Relaxed point defects in CuV2O6 (P-1)

Each is one defect in a periodic cell, named by the atoms that it adds and removes. Nearby atoms may have rearranged, and its site needn't be the most stable one. Unless it was free, the lattice is the bulk crystal's, which may come from another functional.

One O vacancy (Cu10O59V20), relaxed in r2SCAN+U:
89
Lattice="5.4246 6.3968 -6.1586 -4.1807 9.5289 0.8029 2.0997 16.8897 7.7758" pbc="T T T"
Cu 3.144 11.867 -5.604
O 3.139 10.791 -4.07
V 3.221 9.172 -3.722
O 1.1 15.462 -3.639
V 4.7 13.727 -3.387
V 1.102 13.836 -3.303
O 1.414 8.956 -3.206
V 2.628 18.346 -3.025
O -0.685 13.645 -2.764
O 2.903 13.574 -2.838
O 0.872 18.615 -2.43
O 1.72 3.487 -2.258
O 3.251 8.249 -1.987
O -0.383 8.319 -1.891
O 4.713 12.851 -1.589
O 1.122 12.957 -1.516
V 1.426 8.04 -1.447
O 2.628 17.333 -1.436
O 6.211 17.472 -1.323
O 1.423 6.431 -1.198
V 2.919 12.679 -1.055
V -0.672 12.749 -0.987
O 4.137 22.276 -0.878
V 4.442 17.312 -0.799
O -0.676 11.125 -0.658
O 2.89 11.059 -0.703
V 0.837 17.427 -0.749
O 4.452 15.699 -0.405
O 0.706 15.814 -0.37
V 2.335 22.107 -0.334
O 0.164 4.061 -0.185
O 5.911 20.354 -0.116
O 1.492 8.852 0.021
O 2.334 20.475 -0.031
Cu -0.107 0.578 0.14
O -2.083 8.95 0.085
O 3.832 25.144 0.342
Cu 1.537 5.18 0.379
O -0.644 13.612 0.446
O 2.989 13.555 0.354
O 4.418 18.207 0.596
O 1.03 18.265 0.655
Cu 2.891 9.929 0.812
Cu -0.66 10.019 0.877
O 5.981 22.832 0.991
Cu 4.429 14.6 1.128
O 2.43 22.96 1.087
Cu 0.81 14.729 1.17
O -0.827 6.482 1.352
Cu 5.885 19.269 1.423
O 3.832 27.654 1.392
Cu 2.361 19.37 1.515
O -2.801 11.082 1.745
O 0.677 11.159 1.719
O 2.217 15.841 1.939
Cu 3.854 24.044 1.878
O -1.398 15.707 2.148
O 3.739 20.457 2.323
O -0.669 8.956 2.441
O 0.134 20.516 2.44
O 0.936 13.66 2.713
O 1.665 25.204 2.707
O 5.279 25.15 2.666
O 3.133 29.874 3.046
V 0.794 12.056 3.104
O -1.263 18.301 3.094
O 2.319 18.283 3.068
V 2.291 16.656 3.383
O 3.858 22.932 3.406
V -1.308 16.689 3.484
O 0.252 23.02 3.462
O -0.997 12.104 3.698
V 3.798 21.309 3.749
V 0.219 21.407 3.841
O 1.692 27.708 3.757
O 0.502 16.439 3.933
O -3.112 16.534 4.031
V 1.71 26.086 4.112
O 2.014 21.131 4.31
O -1.578 21.242 4.382
O -0.095 25.88 4.634
O 2.311 15.785 5.192
V 0.518 15.585 5.72
O 0.236 20.58 5.683
V 2.04 20.213 6.109
V -1.574 20.367 6.148
O 1.986 18.58 6.384
V -0.068 25.009 6.426
O -0.108 23.382 6.753
